Relaxed crystal structures

SrPb3Se4 (Pm-3m), relaxed in r2SCAN+rVV10:
{"group": "Pm-3m", "cell": {"a": 6.165}, "sites": [["Pb", "3c", 0, 0.5, 0.5], ["Sr", "1a", 0, 0, 0], ["Se", "1b", 0.5, 0.5, 0.5], ["Se", "3d", 0.5, 0, 0]]}

Ag3TaSe4 (P-43m), relaxed in r2SCAN+rVV10:
{"group": "P-43m", "cell": {"a": 6.151}, "sites": [["Ag", "3d", 0.5, 0, 0], ["Ta", "1a", 0, 0, 0], ["Se", "4e", 0.2321, 0.2321, 0.2321]]}

Au3TaSe4 (P-43m), relaxed in r2SCAN+rVV10:
{"group": "P-43m", "cell": {"a": 6.012}, "sites": [["Au", "3d", 0.5, 0, 0], ["Ta", "1a", 0, 0, 0], ["Se", "4e", 0.241, 0.241, 0.241]]}

Ag3NbSe4 (P-43m), relaxed in r2SCAN+rVV10:
{"group": "P-43m", "cell": {"a": 6.126}, "sites": [["Ag", "3d", 0.5, 0, 0], ["Nb", "1a", 0, 0, 0], ["Se", "4e", 0.2342, 0.2342, 0.2342]]}

SnGe3Se4 (R3m), relaxed in r2SCAN+rVV10:
{"group": "R3m", "cell": {"a": 3.978, "c": 42.12}, "sites": [["Sn", "3a", 0, 0, 0], ["Ge", "3a", 0, 0, 0.2464], ["Ge", "3a", 0, 0, 0.4996], ["Ge", "3a", 0, 0, 0.7528], ["Se", "3a", 0, 0, 0.1176], ["Se", "3a", 0, 0, 0.3707], ["Se", "3a", 0, 0, 0.6113], ["Se", "3a", 0, 0, 0.8644]]}

PbSn3Se4 (Pm), relaxed in r2SCAN+rVV10:
{"group": "Pm", "cell": {"a": 11.668, "b": 4.174, "c": 4.526, "beta": 89.75}, "sites": [["Pb", "1a", 0.122, 0, 0.085], ["Sn", "1b", 0.3846, 0.5, 0.596], ["Sn", "1b", 0.879, 0.5, 0.8634], ["Sn", "1a", 0.6191, 0, 0.3646], ["Se", "1a", 0.8559, 0, 0.465], ["Se", "1b", 0.6498, 0.5, 0.9635], ["Se", "1b", 0.1529, 0.5, 0.521], ["Se", "1a", 0.3658, 0, -0.0007]]}

Sn3GeSe4 (Pm), relaxed in r2SCAN+rVV10:
{"group": "Pm", "cell": {"a": 11.367, "b": 4.039, "c": 4.579, "beta": 89.82}, "sites": [["Ge", "1a", 0.125, 0, 0.125], ["Sn", "1b", 0.3805, 0.5, 0.6102], ["Sn", "1b", 0.8899, 0.5, 0.8808], ["Sn", "1a", 0.6196, 0, 0.3848], ["Se", "1a", 0.8567, 0, 0.4783], ["Se", "1b", 0.6473, 0.5, 0.9816], ["Se", "1b", 0.1427, 0.5, 0.4834], ["Se", "1a", 0.3446, 0, 0.0117]]}

PbSn3Se4 (P21/m), relaxed in r2SCAN+rVV10:
{"group": "P2_1/m", "cell": {"a": 11.692, "b": 4.186, "c": 9.01, "beta": 89.73}, "sites": [["Pb", "2e", 0.1225, 0.25, 0.0541], ["Sn", "2e", 0.1217, 0.25, 0.5545], ["Sn", "2e", 0.6162, 0.25, 0.1947], ["Sn", "2e", 0.6208, 0.25, 0.6928], ["Se", "2e", 0.8511, 0.25, 0.2408], ["Se", "2e", 0.8527, 0.25, 0.7317], ["Se", "2e", 0.361, 0.25, 0.0072], ["Se", "2e", 0.3544, 0.25, 0.5097]]}

PbSn3Se4 (P21/m), relaxed in r2SCAN+rVV10:
{"group": "P2_1/m", "cell": {"a": 23.374, "b": 4.181, "c": 4.513, "beta": 89.43}, "sites": [["Pb", "2e", 0.063, 0.25, 0.119], ["Sn", "2e", 0.3118, 0.25, 0.399], ["Sn", "2e", 0.5587, 0.25, 0.1078], ["Sn", "2e", 0.8067, 0.25, 0.371], ["Se", "2e", 0.1829, 0.25, 0.0351], ["Se", "2e", 0.4279, 0.25, 0.4906], ["Se", "2e", 0.6748, 0.25, 0.0038], ["Se", "2e", 0.924, 0.25, 0.446]]}

PbSn3Se4 (R3m), relaxed in r2SCAN+rVV10:
{"group": "R3m", "cell": {"a": 4.255, "c": 42.095}, "sites": [["Pb", "3a", 0, 0, 0], ["Sn", "3a", 0, 0, 0.2486], ["Sn", "3a", 0, 0, 0.4998], ["Sn", "3a", 0, 0, 0.7509], ["Se", "3a", 0, 0, 0.1222], ["Se", "3a", 0, 0, 0.3737], ["Se", "3a", 0, 0, 0.6197], ["Se", "3a", 0, 0, 0.871]]}
